Relaxed structures from a DFT study of an O vacancy holding one H in amorphous In-Ga oxide (In:Ga = 1:2)

They can include metastable forms and reference structures, such as a clean host or a free molecule. Learned potentials proposed many of the starting structures, and made any amorphous part.

A periodic cell (Ga48HIn24O107, charge -1), relaxed in r2SCAN:
180
Lattice="13.1035 0 0 0 13.1035 0 0 0 13.1035" pbc="T T T"
O 5.568 1.096 0.001
O 3.365 2.725 0.007
O 3.133 9.961 0.022
In 9.324 10.428 0.136
O 3.072 12.845 0.075
Ga 4.551 6.113 0.324
O 0.716 8.245 0.416
O 0.588 11.188 0.843
O 6.478 6.632 0.852
O 8.567 8.662 0.921
O 5.93 9.537 1.021
O 10.959 0.749 1.103
Ga 3.154 1.27 1.113
In 7.376 1.305 1.101
O 6.24 3.371 1.199
O 9.739 6.135 1.196
O 3.648 7.725 1.218
In 7.743 5.031 1.406
Ga 11.617 5.308 1.479
Ga 4.176 9.504 1.532
O 11.075 10.028 1.502
Ga 0.221 3.014 1.624
O 11.412 3.385 1.645
O 9.073 11.804 1.642
Ga 6.957 8.197 1.765
Ga 9.876 2.272 1.878
H 8.955 3.803 1.886
O 4.363 5.304 2.012
O 1.566 1.839 2.067
In 10.21 8.06 2.111
Ga 0.554 7.82 2.248
O 0.304 4.735 2.301
O 12.007 6.971 2.302
In 11.042 12.057 2.316
O 6.814 12.913 2.532
O 4.086 0.983 2.614
In 1.271 11.105 2.84
Ga 5.363 3.756 2.855
O 3.222 10.178 2.916
Ga 3.624 6.721 2.987
O 1.782 6.802 3.173
Ga 8.117 11.879 3.218
O 0.259 9.324 3.281
O 7.689 7.758 3.364
O 4.885 8.167 3.443
O 12.694 12.389 3.41
O 6.882 4.965 3.486
O 9.579 2.259 3.745
O 3.701 3.335 3.723
Ga 2.767 1.629 3.769
O 2.084 12.696 3.92
In 5.626 0.517 4.033
O 6.378 2.487 3.956
Ga 0.587 5.464 4.008
O 10.141 8.688 4.124
O 7.56 10.426 4.216
O 9.757 12.3 4.162
In 6.226 6.706 4.528
Ga 4.285 9.62 4.486
O 4.251 6.04 4.693
O 4.933 11.436 4.706
In 8.041 3.502 4.755
Ga 8.407 8.833 4.821
Ga 0.39 0.118 4.868
O 1.296 1.82 4.885
O 12.439 4.08 4.923
In 12.069 8.911 4.875
O 12.819 6.824 5.012
Ga 3.624 4.406 5.21
O 9.764 5.202 5.202
O 3.982 0.952 5.344
In 10.163 1.046 5.298
O 1.795 4.717 5.318
O 7.133 12.875 5.418
In 3.085 12.049 5.649
O 2.831 9.848 5.665
O 11.66 10.852 5.689
Ga 6.488 11.072 5.724
Ga 0.727 3.265 5.806
Ga 9.928 11.313 5.804
O 7.673 7.446 5.946
O 5.691 9.242 5.869
O 12.128 0.929 5.957
Ga 11.348 4.895 6.137
O 1.034 12.231 6.325
O 8.719 2.16 6.403
O 8.894 9.933 6.418
O 7.356 4.756 6.476
Ga 8.727 6.007 6.472
O 4.583 3.692 6.574
Ga 0.394 7.113 6.734
Ga 4.569 1.873 6.817
O 12.849 8.81 6.83
O 9.517 12.732 6.897
Ga 7.713 0.472 7.078
O 2.171 7.442 7.197
O 5.165 6.52 7.313
Ga 5.854 8.297 7.429
Ga 2.695 9.253 7.369
In 12.929 10.886 7.372
O 12.582 5.702 7.453
O 0.497 2.843 7.576
O 10.718 3.89 7.567
O 6.771 11.327 7.605
O 3.673 11.969 7.613
O 6.052 1.207 7.655
Ga 12.716 1.242 7.731
Ga 6.239 5.034 7.9
Ga 3.411 6.305 7.933
O 9.721 6.326 7.957
O 3.237 1.641 8.132
Ga 9.575 2.514 8.135
O 2.531 4.727 8.131
Ga 8.334 10.208 8.216
O 4.262 8.97 8.355
O 11.098 1.426 8.543
O 1.524 10.143 8.498
O 7.204 8.755 8.568
Ga 2.641 13.092 8.704
O 0.725 0.104 8.801
O 8.397 1.156 8.815
In 0.54 4.54 8.887
O 11.71 11.344 9.025
In 5.149 11.357 9.015
O 5.651 3.793 9.062
Ga 10.472 4.976 9.145
O 9.826 9.159 9.109
In 3.639 3.32 9.292
O 7.132 6.022 9.258
In 8.71 7.45 9.426
O 8.748 11.487 9.508
In 10.272 12.924 9.486
O 9.143 3.713 9.603
In 6.53 1.889 9.653
O 3.716 6.593 9.739
O 11.993 4.144 10.103
Ga 11.047 10.007 10.132
O 3.488 12.243 10.124
O 0.734 6.327 10.168
Ga 1.189 9.792 10.241
Ga 4.2 8.404 10.271
O 6.207 12.853 10.344
O 10.314 6.319 10.556
O 5.247 9.942 10.566
Ga 0.435 0.018 10.684
O 2.128 4.018 10.652
O 12.641 9.044 10.707
O 4.626 2.154 10.783
Ga 2.391 5.899 10.85
Ga 7.812 12.201 10.938
O 2.437 8.658 10.961
O 11.829 0.387 11.115
O 1.79 1.164 11.051
In 6.559 5.934 11.222
In 12.234 6.932 11.32
O 1.016 11.374 11.252
O 9.183 0.223 11.437
Ga 8.777 3.482 11.406
O 7.157 2.692 11.516
O 8.019 7.669 11.48
In 4.425 0.22 11.592
O 5.168 7.554 11.73
O 10.834 10.748 11.824
Ga 11.94 3.724 11.907
Ga 1.928 2.714 11.968
O 10.356 2.756 12.127
In 6.498 9.166 12.051
O 5.124 4.798 12.166
O 7.633 10.873 12.153
O 8.351 5.108 12.257
Ga 10.608 0.868 12.406
Ga 9.462 6.774 12.427
Ga 5.366 2.942 12.53
O 2.746 6.308 12.554
O 10.922 7.99 12.613
O 11.996 5.355 12.744
O 0.282 2.94 12.805
Ga 2.461 8.158 12.849
Ga 2.036 11.412 12.839
In 12.363 9.753 12.967

A periodic cell (Ga48HIn24O107, charge -1), relaxed in HSE06:
180
Lattice="13.1035 0 0 0 13.1035 0 0 0 13.1035" pbc="T T T"
O 3.372 2.702 0.007
O 3.153 9.96 0.027
In 9.326 10.434 0.131
O 3.084 12.854 0.064
Ga 4.538 6.102 0.334
O 0.73 8.261 0.427
O 6.494 6.616 0.842
O 0.615 11.175 0.836
O 8.6 8.668 0.921
O 5.936 9.519 0.999
O 10.943 0.732 1.093
Ga 3.139 1.265 1.124
In 7.376 1.339 1.13
O 6.251 3.38 1.208
O 9.748 6.148 1.197
O 3.656 7.717 1.21
In 7.753 5.029 1.417
Ga 11.61 5.31 1.469
Ga 4.186 9.488 1.541
O 11.086 10.041 1.494
Ga 0.217 3.018 1.613
O 11.404 3.38 1.631
Ga 6.984 8.191 1.724
O 9.071 11.78 1.65
Ga 9.879 2.266 1.883
H 8.959 3.852 1.975
O 4.368 5.309 2.02
O 1.558 1.845 2.067
In 10.237 8.072 2.097
O 0.279 4.729 2.305
O 12.012 6.974 2.285
Ga 0.557 7.82 2.25
In 11.034 12.058 2.315
O 4.069 0.954 2.622
O 6.83 12.945 2.554
In 1.27 11.097 2.836
Ga 5.38 3.769 2.863
O 3.223 10.184 2.906
Ga 3.62 6.72 2.991
O 1.781 6.787 3.154
Ga 8.116 11.883 3.22
O 0.262 9.32 3.286
O 7.653 7.794 3.351
O 4.848 8.173 3.441
O 12.687 12.376 3.404
O 6.878 4.978 3.504
O 3.72 3.32 3.714
Ga 2.772 1.621 3.779
O 9.586 2.265 3.751
O 2.069 12.671 3.936
In 5.625 0.53 4.042
O 6.394 2.492 3.955
Ga 0.583 5.459 4.003
O 10.14 8.678 4.108
O 7.572 10.447 4.241
O 9.754 12.311 4.157
In 6.218 6.736 4.509
Ga 4.268 9.624 4.489
O 4.262 6.035 4.688
O 4.918 11.428 4.726
In 8.045 3.517 4.758
Ga 8.408 8.836 4.812
Ga 0.383 0.101 4.865
O 1.298 1.803 4.884
O 12.443 4.079 4.93
In 12.06 8.915 4.863
O 12.829 6.83 4.991
Ga 3.628 4.402 5.191
O 9.765 5.183 5.222
O 3.982 0.942 5.348
In 10.169 1.052 5.291
O 1.798 4.697 5.29
O 7.099 12.879 5.444
O 2.828 9.852 5.678
O 11.632 10.837 5.695
Ga 6.472 11.067 5.733
In 3.072 12.045 5.665
Ga 0.731 3.254 5.794
O 5.686 9.209 5.849
Ga 9.907 11.322 5.802
O 12.127 0.935 5.949
O 7.693 7.429 5.906
Ga 11.347 4.873 6.145
O 1.01 12.215 6.328
O 8.733 2.176 6.395
O 8.895 9.933 6.423
O 7.369 4.749 6.514
Ga 8.727 6.004 6.475
O 4.548 3.676 6.558
Ga 0.391 7.111 6.71
Ga 4.561 1.871 6.822
O 12.847 8.806 6.801
O 9.501 12.756 6.866
Ga 7.722 0.537 7.052
O 2.163 7.427 7.185
O 5.169 6.517 7.345
O 12.584 5.705 7.438
Ga 5.826 8.31 7.433
Ga 2.672 9.237 7.368
In 12.913 10.866 7.361
O 0.487 2.849 7.565
O 10.726 3.887 7.582
O 6.718 11.246 7.611
O 3.646 11.983 7.628
O 6.047 1.207 7.657
Ga 12.716 1.244 7.724
Ga 6.264 5.055 7.939
Ga 3.409 6.306 7.941
O 9.707 6.32 7.97
O 3.24 1.652 8.146
Ga 9.586 2.516 8.146
O 2.523 4.734 8.153
Ga 8.314 10.186 8.214
O 4.235 8.95 8.348
O 11.095 1.404 8.534
O 7.209 8.711 8.548
O 1.496 10.117 8.494
Ga 2.637 0.01 8.723
O 0.726 0.121 8.806
O 8.389 1.18 8.803
In 0.534 4.549 8.873
O 5.638 3.774 9.03
O 11.698 11.325 9.013
In 5.136 11.389 9.018
O 9.798 9.157 9.146
Ga 10.472 4.98 9.151
In 3.639 3.326 9.293
O 7.142 5.998 9.32
In 8.704 7.438 9.441
O 8.735 11.506 9.466
In 10.279 12.911 9.483
In 6.527 1.897 9.648
O 9.163 3.712 9.612
O 3.693 6.603 9.743
O 12.004 4.152 10.098
Ga 11.049 9.995 10.135
O 3.508 12.283 10.134
O 0.724 6.314 10.183
Ga 1.185 9.793 10.243
Ga 4.192 8.405 10.265
O 6.213 12.861 10.348
O 5.246 9.943 10.531
O 10.319 6.323 10.562
Ga 0.436 0.018 10.687
O 2.146 4.017 10.66
O 12.643 9.043 10.711
O 4.635 2.165 10.787
Ga 2.385 5.894 10.851
Ga 7.818 12.199 10.915
O 2.439 8.673 10.967
O 11.829 0.366 11.115
O 1.772 1.173 11.056
O 1.038 11.379 11.247
In 6.58 5.96 11.282
In 12.231 6.927 11.319
O 9.196 0.206 11.419
Ga 8.782 3.49 11.407
O 7.161 2.709 11.497
O 8.026 7.676 11.498
In 4.445 0.244 11.604
O 5.18 7.572 11.712
O 10.837 10.724 11.83
Ga 11.944 3.726 11.9
Ga 1.936 2.715 11.969
In 6.483 9.188 12.024
O 10.365 2.751 12.11
O 7.654 10.86 12.122
O 5.138 4.805 12.181
O 8.369 5.107 12.273
Ga 10.607 0.867 12.395
Ga 9.475 6.78 12.434
Ga 5.382 2.947 12.526
O 2.754 6.317 12.547
O 10.945 7.982 12.615
O 11.991 5.352 12.739
O 0.29 2.956 12.801
Ga 2.469 8.164 12.849
Ga 2.06 11.408 12.835
In 12.37 9.751 12.974
O 5.61 1.109 13.1

A periodic cell (Ga48HIn24O107, charge +1), relaxed in r2SCAN:
180
Lattice="13.1035 0 0 0 13.1035 0 0 0 13.1035" pbc="T T T"
O 3.047 9.971 0.002
O 3.143 12.804 0.114
In 9.287 10.455 0.161
Ga 4.554 6.177 0.308
O 0.65 8.214 0.377
In 7.698 0.736 0.8
O 0.574 11.235 0.835
O 6.406 6.79 0.902
O 11.011 0.732 1.047
O 8.497 8.736 1.015
O 5.871 9.635 1.034
Ga 3.091 1.251 1.129
O 3.612 7.767 1.231
O 6.324 3.512 1.291
O 9.66 6.027 1.327
In 7.696 5.274 1.452
Ga 11.581 5.292 1.526
Ga 4.107 9.572 1.492
O 11.027 10.089 1.504
H 6.879 2.796 1.647
Ga 0.187 3.01 1.622
O 9.027 11.941 1.622
O 11.346 3.381 1.656
Ga 9.908 2.188 1.839
Ga 6.868 8.34 1.884
O 4.382 5.33 2.006
O 1.537 1.845 2.066
In 10.18 8.067 2.083
Ga 0.531 7.806 2.227
O 0.254 4.726 2.306
O 11.968 6.975 2.297
In 11.067 12.078 2.301
O 6.855 12.937 2.52
O 4.097 1.06 2.601
In 1.277 11.125 2.834
O 3.216 10.205 2.928
Ga 5.302 3.893 2.981
Ga 3.624 6.753 2.979
O 1.771 6.79 3.151
O 0.249 9.33 3.229
Ga 8.13 11.915 3.293
O 7.675 7.777 3.409
O 12.715 12.419 3.4
O 6.957 5.018 3.469
O 4.902 8.178 3.465
O 9.547 2.291 3.696
Ga 2.782 1.648 3.791
O 3.656 3.38 3.782
O 2.11 12.722 3.919
In 5.649 0.58 3.989
O 6.346 2.582 3.975
Ga 0.577 5.468 4.001
O 10.142 8.707 4.107
O 7.575 10.431 4.221
O 9.792 12.333 4.167
Ga 4.296 9.653 4.482
In 6.234 6.745 4.588
O 4.297 5.998 4.652
O 4.958 11.466 4.702
In 8.057 3.527 4.79
Ga 8.432 8.843 4.847
In 12.078 8.9 4.838
Ga 0.42 0.137 4.856
O 1.314 1.847 4.897
O 12.427 4.077 4.918
O 12.797 6.812 5
O 9.748 5.211 5.216
O 4.02 0.972 5.339
In 10.203 1.102 5.266
Ga 3.588 4.438 5.285
O 1.772 4.774 5.355
O 7.181 12.893 5.374
O 11.705 10.86 5.646
O 2.848 9.875 5.673
Ga 6.501 11.09 5.731
In 3.115 12.073 5.661
Ga 0.725 3.292 5.805
Ga 9.981 11.31 5.786
O 12.146 0.936 5.939
O 5.701 9.275 5.892
O 7.683 7.473 5.997
Ga 11.356 4.93 6.128
O 1.066 12.274 6.333
O 8.75 2.15 6.405
O 8.915 9.968 6.425
O 7.34 4.774 6.468
Ga 8.728 6.017 6.504
O 4.58 3.716 6.627
Ga 0.414 7.111 6.71
Ga 4.575 1.88 6.825
O 12.879 8.809 6.781
O 9.567 12.719 6.918
Ga 7.724 0.475 7.06
O 2.184 7.451 7.19
O 5.147 6.534 7.298
In 12.994 10.858 7.316
Ga 5.857 8.305 7.444
Ga 2.714 9.259 7.371
O 12.587 5.723 7.453
O 6.101 1.263 7.628
O 0.532 2.872 7.575
O 10.705 3.943 7.565
O 6.82 11.402 7.617
O 3.695 11.967 7.639
Ga 12.781 1.265 7.697
Ga 6.197 5.023 7.878
Ga 3.403 6.321 7.96
O 9.717 6.366 7.982
Ga 9.598 2.558 8.147
O 3.26 1.622 8.151
O 2.522 4.742 8.152
Ga 8.339 10.236 8.227
O 4.268 8.975 8.377
O 11.153 1.491 8.493
O 1.535 10.131 8.508
O 7.183 8.812 8.592
Ga 2.652 13.073 8.74
O 0.729 0.119 8.805
O 8.453 1.152 8.835
In 0.526 4.562 8.897
In 5.148 11.313 9.045
O 11.752 11.277 8.961
O 5.649 3.821 9.113
Ga 10.477 5.021 9.15
O 9.791 9.193 9.119
In 10.315 12.852 9.075
O 7.107 6.05 9.217
In 3.636 3.32 9.285
In 8.679 7.481 9.431
In 6.539 1.879 9.63
O 9.14 3.757 9.606
O 8.825 11.527 9.569
O 3.716 6.576 9.765
O 11.975 4.157 10.104
Ga 11.03 10.023 10.139
O 0.715 6.301 10.241
Ga 1.151 9.762 10.239
O 3.494 12.243 10.172
Ga 4.177 8.393 10.295
O 6.236 12.831 10.334
O 10.315 6.358 10.578
O 5.23 9.911 10.615
Ga 0.298 13.08 10.649
O 2.143 3.98 10.668
O 12.597 9.026 10.737
O 4.639 2.098 10.769
Ga 2.384 5.87 10.875
O 11.616 0.247 10.966
O 2.406 8.633 10.958
Ga 7.834 12.19 10.961
O 1.621 1.085 11.183
In 6.523 5.883 11.16
O 0.942 11.356 11.236
Ga 8.787 3.5 11.406
In 12.237 6.953 11.413
O 7.162 2.727 11.468
O 7.987 7.616 11.491
In 4.499 0.171 11.639
O 5.143 7.501 11.755
O 10.804 10.725 11.841
Ga 11.916 3.732 11.902
Ga 1.904 2.676 11.978
O 8.834 0.198 12.075
O 10.353 2.704 12.074
In 6.484 9.101 12.102
O 7.612 10.813 12.128
Ga 10.573 0.818 12.343
O 5.193 4.761 12.258
O 8.34 5.094 12.322
Ga 5.395 2.883 12.434
Ga 9.462 6.715 12.374
O 2.749 6.299 12.576
O 10.843 7.947 12.744
O 0.268 3 12.818
O 11.854 5.348 12.77
Ga 2.416 8.154 12.845
Ga 2.002 11.463 12.791
In 12.351 9.801 12.988
O 5.758 1.095 13.085
O 3.403 2.636 13.065

A periodic cell (Ga48HIn24O107, charge +1), relaxed in HSE06:
180
Lattice="13.1035 0 0 0 13.1035 0 0 0 13.1035" pbc="T T T"
O 3.069 9.972 0.003
O 3.146 12.82 0.092
In 9.292 10.461 0.159
Ga 4.544 6.172 0.319
O 0.666 8.233 0.388
In 7.698 0.776 0.805
O 0.601 11.221 0.829
O 6.424 6.777 0.883
O 11 0.714 1.044
O 8.541 8.733 1.006
O 5.875 9.619 1.011
Ga 3.099 1.253 1.131
O 3.617 7.76 1.223
O 6.381 3.543 1.329
O 9.665 6.027 1.353
In 7.712 5.293 1.487
Ga 11.581 5.287 1.521
Ga 4.116 9.556 1.499
O 11.042 10.097 1.496
Ga 0.197 3.015 1.611
O 11.353 3.371 1.647
O 9.029 11.913 1.635
H 6.93 2.836 1.697
Ga 9.923 2.177 1.846
Ga 6.905 8.338 1.825
O 4.395 5.339 2.015
O 1.545 1.852 2.06
In 10.214 8.073 2.07
Ga 0.536 7.807 2.229
O 0.239 4.72 2.31
O 11.979 6.973 2.28
In 11.059 12.075 2.305
O 6.875 12.969 2.532
O 4.086 1.017 2.608
In 1.274 11.117 2.829
O 3.215 10.212 2.916
Ga 5.331 3.919 2.996
Ga 3.618 6.748 2.987
O 1.771 6.777 3.136
O 0.254 9.326 3.236
Ga 8.13 11.921 3.292
O 7.633 7.826 3.393
O 12.706 12.403 3.397
O 6.97 5.049 3.498
O 4.848 8.178 3.472
O 9.557 2.305 3.699
Ga 2.788 1.634 3.792
O 3.685 3.359 3.763
O 2.095 12.697 3.933
In 5.659 0.606 3.991
O 6.37 2.601 3.987
Ga 0.575 5.463 3.997
O 10.143 8.693 4.092
O 9.786 12.35 4.17
O 7.595 10.458 4.255
Ga 4.273 9.653 4.486
O 4.317 5.977 4.646
In 6.218 6.798 4.575
O 4.944 11.447 4.725
In 8.067 3.551 4.806
Ga 8.437 8.847 4.84
In 12.07 8.904 4.827
Ga 0.414 0.122 4.854
O 1.319 1.83 4.894
O 12.432 4.076 4.925
O 12.807 6.817 4.981
O 9.751 5.185 5.235
O 4.025 0.954 5.335
In 10.212 1.11 5.252
Ga 3.592 4.419 5.261
O 1.778 4.749 5.323
O 7.15 12.9 5.399
O 2.839 9.879 5.684
O 11.673 10.843 5.653
Ga 6.483 11.084 5.741
In 3.103 12.068 5.671
Ga 0.731 3.28 5.793
Ga 9.956 11.317 5.787
O 12.144 0.944 5.93
O 7.712 7.453 5.95
O 5.698 9.228 5.868
Ga 11.359 4.907 6.138
O 1.042 12.258 6.334
O 8.771 2.164 6.394
O 8.917 9.963 6.438
O 7.367 4.758 6.525
Ga 8.733 6.016 6.505
O 4.528 3.685 6.617
Ga 0.412 7.108 6.686
Ga 4.562 1.866 6.826
O 12.883 8.806 6.751
O 9.552 12.738 6.902
Ga 7.735 0.551 7.028
O 2.179 7.435 7.174
O 5.157 6.526 7.336
In 12.975 10.842 7.305
O 12.589 5.727 7.439
Ga 2.685 9.245 7.368
Ga 5.82 8.319 7.452
O 6.091 1.251 7.63
O 0.52 2.878 7.564
O 10.715 3.942 7.582
O 6.76 11.312 7.625
Ga 12.778 1.269 7.692
O 3.662 11.972 7.651
Ga 6.236 5.05 7.933
Ga 3.402 6.321 7.964
O 9.707 6.361 7.994
O 3.254 1.621 8.159
Ga 9.612 2.561 8.161
O 2.506 4.754 8.169
Ga 8.31 10.212 8.23
O 4.235 8.954 8.367
O 11.148 1.469 8.487
O 1.502 10.105 8.504
O 7.186 8.757 8.573
O 0.719 0.129 8.809
O 8.443 1.176 8.815
Ga 2.635 13.085 8.752
In 0.516 4.571 8.885
O 11.729 11.26 8.942
In 5.13 11.35 9.046
In 10.303 12.834 9.04
O 5.633 3.795 9.074
Ga 10.477 5.024 9.159
O 9.756 9.197 9.161
In 3.631 3.325 9.262
O 7.126 6.017 9.296
In 8.677 7.469 9.444
O 8.796 11.548 9.539
In 6.534 1.885 9.619
O 9.162 3.753 9.619
O 3.692 6.586 9.767
O 11.983 4.165 10.104
Ga 11.029 10.015 10.143
Ga 1.143 9.764 10.242
O 3.506 12.278 10.176
O 0.706 6.287 10.26
Ga 4.163 8.392 10.287
O 6.234 12.841 10.345
O 10.32 6.364 10.58
O 5.225 9.912 10.572
O 2.163 3.976 10.666
O 12.594 9.024 10.741
Ga 0.281 13.08 10.651
O 4.643 2.11 10.76
Ga 2.38 5.86 10.876
O 11.599 0.227 10.966
O 2.404 8.649 10.964
Ga 7.834 12.194 10.958
O 1.588 1.094 11.181
In 6.554 5.922 11.239
O 0.954 11.361 11.232
O 7.162 2.745 11.444
Ga 8.79 3.509 11.412
In 12.233 6.947 11.412
O 7.995 7.63 11.508
In 4.505 0.201 11.641
O 5.149 7.522 11.743
O 10.808 10.701 11.849
Ga 11.916 3.731 11.899
Ga 1.907 2.675 11.97
O 8.821 0.192 12.088
O 10.356 2.7 12.068
In 6.466 9.13 12.063
O 7.633 10.798 12.105
Ga 10.561 0.813 12.339
O 5.213 4.768 12.278
O 8.366 5.101 12.338
Ga 5.402 2.894 12.407
Ga 9.473 6.721 12.378
O 2.759 6.308 12.566
O 0.277 3.019 12.813
O 11.842 5.343 12.767
O 10.865 7.93 12.75
Ga 2.424 8.161 12.844
Ga 2.024 11.458 12.786
In 12.362 9.803 12.993
O 5.77 1.127 13.082
O 3.404 2.624 13.054

A periodic cell (Ga48HIn24O107, charge +1), relaxed in r2SCAN:
180
Lattice="13.1035 0 0 0 13.1035 0 0 0 13.1035" pbc="T T T"
O 3.341 2.861 0.021
O 5.39 1.258 0.118
O 3.065 9.947 0.058
O 3.193 12.819 0.074
Ga 4.553 6.172 0.341
O 0.619 8.209 0.353
O 6.463 6.683 0.868
O 0.599 11.257 0.864
Ga 3.516 1.292 1.025
O 9.527 6.427 1.143
O 8.5 8.913 1.054
O 5.855 9.563 1.06
O 10.874 0.902 1.175
O 6.28 3.559 1.155
H 8.588 12.627 1.207
O 3.557 7.73 1.271
In 7.102 1.558 1.402
In 7.849 5.106 1.42
Ga 0.685 3.139 1.548
Ga 11.207 5.323 1.515
O 11.051 10.202 1.451
Ga 4.11 9.504 1.563
O 9.028 11.863 1.606
O 9.856 4.016 1.737
Ga 6.927 8.25 1.798
O 1.792 1.849 2.021
Ga 9.615 2.197 1.954
O 4.338 5.327 2.011
In 10.193 8.229 2.091
Ga 0.445 7.731 2.185
O 11.871 6.93 2.303
In 11.083 12.152 2.329
O 12.894 4.459 2.354
O 6.82 12.865 2.528
O 4.157 0.903 2.646
Ga 5.375 3.864 2.837
In 1.26 11.085 2.862
O 1.634 6.554 2.988
Ga 3.53 6.698 2.998
O 3.196 10.193 2.959
O 0.228 9.264 3.207
O 7.639 7.757 3.394
O 12.722 12.413 3.434
O 6.936 4.958 3.482
O 4.812 8.144 3.486
Ga 8.073 11.969 3.456
Ga 2.803 1.589 3.733
O 6.498 2.419 3.697
O 3.774 3.301 3.713
O 9.561 2.197 3.814
O 2.089 12.695 3.926
Ga 0.418 5.389 4.009
In 5.625 0.481 4.073
O 10.134 8.759 4.123
O 9.806 12.276 4.137
O 7.543 10.397 4.232
In 6.184 6.703 4.536
Ga 4.266 9.616 4.508
O 4.209 6.002 4.678
O 4.947 11.435 4.722
O 1.307 1.842 4.833
In 8.054 3.484 4.793
Ga 8.398 8.814 4.832
Ga 0.421 0.145 4.892
In 12.08 8.902 4.862
O 12.383 4.058 4.994
O 12.81 6.829 5.004
Ga 3.575 4.37 5.198
O 1.745 4.673 5.236
O 9.742 5.184 5.244
O 3.992 0.944 5.347
O 7.222 12.834 5.333
In 10.191 1.044 5.381
In 3.09 12.04 5.641
O 2.806 9.853 5.675
O 11.713 10.868 5.656
Ga 6.483 11.031 5.745
Ga 0.71 3.235 5.822
Ga 9.977 11.277 5.806
O 5.669 9.258 5.907
O 12.162 0.955 5.992
O 7.642 7.447 5.971
Ga 11.309 4.886 6.212
O 8.707 2.142 6.446
O 8.903 9.935 6.424
O 1.067 12.285 6.376
O 7.321 4.752 6.481
Ga 8.695 6.006 6.491
O 4.527 3.664 6.571
Ga 0.387 7.119 6.731
Ga 4.559 1.851 6.83
O 12.85 8.819 6.819
O 9.529 12.7 6.883
Ga 7.718 0.387 7.111
O 2.159 7.46 7.202
O 5.157 6.528 7.309
Ga 2.698 9.264 7.384
In 12.953 10.893 7.359
O 12.561 5.727 7.469
Ga 5.858 8.293 7.452
O 6.071 1.192 7.622
O 0.498 2.857 7.605
O 10.696 3.887 7.637
O 6.821 11.435 7.593
O 3.709 11.957 7.591
Ga 12.716 1.258 7.78
Ga 6.246 5.071 7.931
Ga 3.403 6.331 7.942
O 9.68 6.323 7.988
O 3.239 1.616 8.145
O 2.498 4.763 8.107
Ga 9.553 2.503 8.185
Ga 8.363 10.253 8.223
O 4.262 8.975 8.373
O 1.534 10.175 8.507
O 11.083 1.409 8.572
O 7.197 8.827 8.571
Ga 2.623 13.051 8.653
O 0.73 0.139 8.853
O 8.392 1.129 8.854
In 0.515 4.576 8.906
O 5.647 3.794 9.041
In 5.157 11.367 9.013
O 11.734 11.363 9.009
O 9.833 9.192 9.09
In 3.621 3.349 9.225
Ga 10.427 4.998 9.195
O 7.103 6.084 9.284
In 8.69 7.505 9.421
O 8.746 11.519 9.543
In 6.532 1.918 9.629
O 9.106 3.718 9.649
In 10.312 12.915 9.57
O 3.71 6.605 9.751
O 11.963 4.172 10.124
Ga 11.094 10 10.089
O 3.459 12.229 10.092
Ga 1.204 9.812 10.247
O 0.698 6.312 10.267
Ga 4.189 8.429 10.287
O 6.182 12.904 10.37
O 2.117 4.018 10.615
O 10.307 6.391 10.59
O 5.235 9.98 10.573
Ga 0.458 0.021 10.724
O 12.653 9.057 10.706
O 4.606 2.202 10.772
Ga 2.394 5.903 10.867
Ga 7.799 12.266 10.947
O 2.429 8.665 10.97
O 11.862 0.437 11.177
O 1.822 1.122 11.177
In 6.554 6.042 11.263
O 1.001 11.372 11.297
In 12.239 6.993 11.437
O 9.203 0.223 11.522
In 4.376 0.263 11.523
O 7.128 2.67 11.548
Ga 8.736 3.506 11.45
O 7.998 7.773 11.496
O 5.136 7.621 11.774
O 10.879 10.826 11.752
Ga 1.953 2.735 11.943
Ga 11.91 3.798 11.913
O 5.094 4.885 12.125
In 6.441 9.261 12.111
O 10.35 2.801 12.165
O 7.604 10.965 12.195
O 8.327 5.145 12.261
Ga 10.625 0.952 12.427
Ga 5.345 3.057 12.44
Ga 9.436 6.849 12.367
O 2.728 6.311 12.578
O 10.865 8.127 12.636
O 0.295 3.049 12.829
O 11.799 5.374 12.832
Ga 2.411 8.155 12.856
In 12.403 9.87 12.94
Ga 2.063 11.458 12.865
In 9.366 10.415 13.096
